Relaxed structures: RuPt2Al4

A uniaxial stress strained RuPt2Al4 along [0001]. Positive strain is tensile. Indices refer to the conventional cell of the ordered crystal (R-3m). The atoms and the rest of the lattice relaxed, so that the only stress is the imposed one.

RuPt2Al4 (R-3m), relaxed in HSE06:
{"group": "R-3m", "cell": {"a": 4.206, "c": 20.555}, "sites": [["Al", "6c", 0, 0, 0.128], ["Al", "6c", 0, 0, 0.378], ["Pt", "6c", 0, 0, 0.2508], ["Ru", "3a", 0, 0, 0]]}

RuPt2Al4 (R-3m), relaxed in HSE12s+SOC:
{"group": "R-3m", "cell": {"a": 4.196, "c": 20.476}, "sites": [["Al", "6c", 0, 0, 0.1281], ["Al", "6c", 0, 0, 0.3782], ["Pt", "6c", 0, 0, 0.2511], ["Ru", "3a", 0, 0, 0]]}

RuPt2Al4 (R-3m), -2% uniaxial strain along [0001], relaxed in r2SCAN:
{"group": "R-3m", "cell": {"a": 4.235, "c": 20.184}, "sites": [["Al", "6c", 0, 0, 0.1277], ["Al", "6c", 0, 0, 0.3791], ["Pt", "6c", 0, 0, 0.2506], ["Ru", "3a", 0, 0, 0]]}

RuPt2Al4 (R-3m), -2% uniaxial strain along [0001], relaxed in PBEsol:
{"group": "R-3m", "cell": {"a": 4.23, "c": 20.137}, "sites": [["Al", "6c", 0, 0, 0.1278], ["Al", "6c", 0, 0, 0.3796], ["Pt", "6c", 0, 0, 0.251], ["Ru", "3a", 0, 0, 0]]}

RuPt2Al4 (R-3m), -2% uniaxial strain along [0001], relaxed in HSE06:
{"group": "R-3m", "cell": {"a": 4.228, "c": 20.145}, "sites": [["Al", "6c", 0, 0, 0.1278], ["Al", "6c", 0, 0, 0.3793], ["Pt", "6c", 0, 0, 0.2512], ["Ru", "3a", 0, 0, 0]]}

RuPt2Al4 (R-3m), -2% uniaxial strain along [0001], relaxed in HSE12s+SOC:
{"group": "R-3m", "cell": {"a": 4.217, "c": 20.068}, "sites": [["Al", "6c", 0, 0, 0.1278], ["Al", "6c", 0, 0, 0.3795], ["Pt", "6c", 0, 0, 0.2515], ["Ru", "3a", 0, 0, 0]]}

RuPt2Al4 (R-3m), -1% uniaxial strain along [0001], relaxed in r2SCAN:
{"group": "R-3m", "cell": {"a": 4.224, "c": 20.39}, "sites": [["Al", "6c", 0, 0, 0.1278], ["Al", "6c", 0, 0, 0.3785], ["Pt", "6c", 0, 0, 0.2504], ["Ru", "3a", 0, 0, 0]]}

RuPt2Al4 (R-3m), -1% uniaxial strain along [0001], relaxed in PBEsol:
{"group": "R-3m", "cell": {"a": 4.218, "c": 20.342}, "sites": [["Al", "6c", 0, 0, 0.1279], ["Al", "6c", 0, 0, 0.3789], ["Pt", "6c", 0, 0, 0.2508], ["Ru", "3a", 0, 0, 0]]}

RuPt2Al4 (R-3m), -1% uniaxial strain along [0001], relaxed in HSE06:
{"group": "R-3m", "cell": {"a": 4.217, "c": 20.35}, "sites": [["Al", "6c", 0, 0, 0.1279], ["Al", "6c", 0, 0, 0.3786], ["Pt", "6c", 0, 0, 0.251], ["Ru", "3a", 0, 0, 0]]}

RuPt2Al4 (R-3m), -1% uniaxial strain along [0001], relaxed in HSE12s+SOC:
{"group": "R-3m", "cell": {"a": 4.206, "c": 20.273}, "sites": [["Al", "6c", 0, 0, 0.1279], ["Al", "6c", 0, 0, 0.3789], ["Pt", "6c", 0, 0, 0.2513], ["Ru", "3a", 0, 0, 0]]}

RuPt2Al4 (R-3m), +1% uniaxial strain along [0001], relaxed in r2SCAN:
{"group": "R-3m", "cell": {"a": 4.202, "c": 20.802}, "sites": [["Al", "6c", 0, 0, 0.1281], ["Al", "6c", 0, 0, 0.3773], ["Pt", "6c", 0, 0, 0.25], ["Ru", "3a", 0, 0, 0]]}

RuPt2Al4 (R-3m), +1% uniaxial strain along [0001], relaxed in PBEsol:
{"group": "R-3m", "cell": {"a": 4.196, "c": 20.753}, "sites": [["Al", "6c", 0, 0, 0.1282], ["Al", "6c", 0, 0, 0.3777], ["Pt", "6c", 0, 0, 0.2503], ["Ru", "3a", 0, 0, 0]]}

RuPt2Al4 (R-3m), +1% uniaxial strain along [0001], relaxed in HSE06:
{"group": "R-3m", "cell": {"a": 4.196, "c": 20.761}, "sites": [["Al", "6c", 0, 0, 0.1282], ["Al", "6c", 0, 0, 0.3774], ["Pt", "6c", 0, 0, 0.2506], ["Ru", "3a", 0, 0, 0]]}

RuPt2Al4 (R-3m), +1% uniaxial strain along [0001], relaxed in HSE12s+SOC:
{"group": "R-3m", "cell": {"a": 4.185, "c": 20.682}, "sites": [["Al", "6c", 0, 0, 0.1282], ["Al", "6c", 0, 0, 0.3777], ["Pt", "6c", 0, 0, 0.2509], ["Ru", "3a", 0, 0, 0]]}

RuPt2Al4 (R-3m), +2% uniaxial strain along [0001], relaxed in r2SCAN:
{"group": "R-3m", "cell": {"a": 4.191, "c": 21.008}, "sites": [["Al", "6c", 0, 0, 0.1283], ["Al", "6c", 0, 0, 0.3768], ["Pt", "6c", 0, 0, 0.2497], ["Ru", "3a", 0, 0, 0]]}

RuPt2Al4 (R-3m), +2% uniaxial strain along [0001], relaxed in PBEsol:
{"group": "R-3m", "cell": {"a": 4.185, "c": 20.959}, "sites": [["Al", "6c", 0, 0, 0.1284], ["Al", "6c", 0, 0, 0.3772], ["Pt", "6c", 0, 0, 0.2501], ["Ru", "3a", 0, 0, 0]]}

RuPt2Al4 (R-3m), +2% uniaxial strain along [0001], relaxed in HSE06:
{"group": "R-3m", "cell": {"a": 4.185, "c": 20.967}, "sites": [["Al", "6c", 0, 0, 0.1283], ["Al", "6c", 0, 0, 0.3769], ["Pt", "6c", 0, 0, 0.2504], ["Ru", "3a", 0, 0, 0]]}

RuPt2Al4 (R-3m), +2% uniaxial strain along [0001], relaxed in HSE12s+SOC:
{"group": "R-3m", "cell": {"a": 4.174, "c": 20.887}, "sites": [["Al", "6c", 0, 0, 0.1284], ["Al", "6c", 0, 0, 0.3771], ["Pt", "6c", 0, 0, 0.2507], ["Ru", "3a", 0, 0, 0]]}

RuPt2Al4 (R-3m), +2% uniaxial strain along [0001], other dimensions held, relaxed in r2SCAN:
{"group": "R-3m", "cell": {"a": 4.213, "c": 21.008}, "sites": [["Al", "6c", 0, 0, 0.1281], ["Al", "6c", 0, 0, 0.3768], ["Pt", "6c", 0, 0, 0.2498], ["Ru", "3a", 0, 0, 0]]}

RuPt2Al4 (R-3m), +2% uniaxial strain along [0001], other dimensions held, relaxed in PBEsol:
{"group": "R-3m", "cell": {"a": 4.207, "c": 20.959}, "sites": [["Al", "6c", 0, 0, 0.1282], ["Al", "6c", 0, 0, 0.3771], ["Pt", "6c", 0, 0, 0.2502], ["Ru", "3a", 0, 0, 0]]}

RuPt2Al4 (R-3m), +2% uniaxial strain along [0001], other dimensions held, relaxed in HSE06:
{"group": "R-3m", "cell": {"a": 4.206, "c": 20.967}, "sites": [["Al", "6c", 0, 0, 0.1282], ["Al", "6c", 0, 0, 0.3769], ["Pt", "6c", 0, 0, 0.2505], ["Ru", "3a", 0, 0, 0]]}

RuPt2Al4 (R-3m), +2% uniaxial strain along [0001], other dimensions held, relaxed in HSE12s+SOC:
{"group": "R-3m", "cell": {"a": 4.195, "c": 20.887}, "sites": [["Al", "6c", 0, 0, 0.1282], ["Al", "6c", 0, 0, 0.3771], ["Pt", "6c", 0, 0, 0.2508], ["Ru", "3a", 0, 0, 0]]}
